Relaxed crystal structures

KGe3AsP2 (Pmc21), relaxed in r2SCAN+rVV10:
{"group": "Pmc2_1", "cell": {"a": 3.693, "b": 9.138, "c": 10.583}, "sites": [["K", "2a", 0, 0.1024, 0], ["Ge", "2a", 0, 0.2479, 0.291], ["Ge", "2a", 0, 0.486, 0.8596], ["Ge", "2b", 0.5, 0.3348, 0.5909], ["As", "2b", 0.5, 0.4192, 1.0024], ["P", "2a", 0, 0.2838, 0.721], ["P", "2b", 0.5, 0.1738, 0.4223]]}

CdSiAsP (Cc), relaxed in r2SCAN+rVV10:
{"group": "Cc", "cell": {"a": 10.643, "b": 8.188, "c": 6.669, "beta": 142.12}, "sites": [["Cd", "4a", 0.875, 0.8666, 0.75], ["Si", "4a", 0.3878, 0.88, 0.7755], ["As", "4a", 0.0292, 0.8561, 0.3092], ["P", "4a", 0.9875, 0.3989, 0.2238]]}
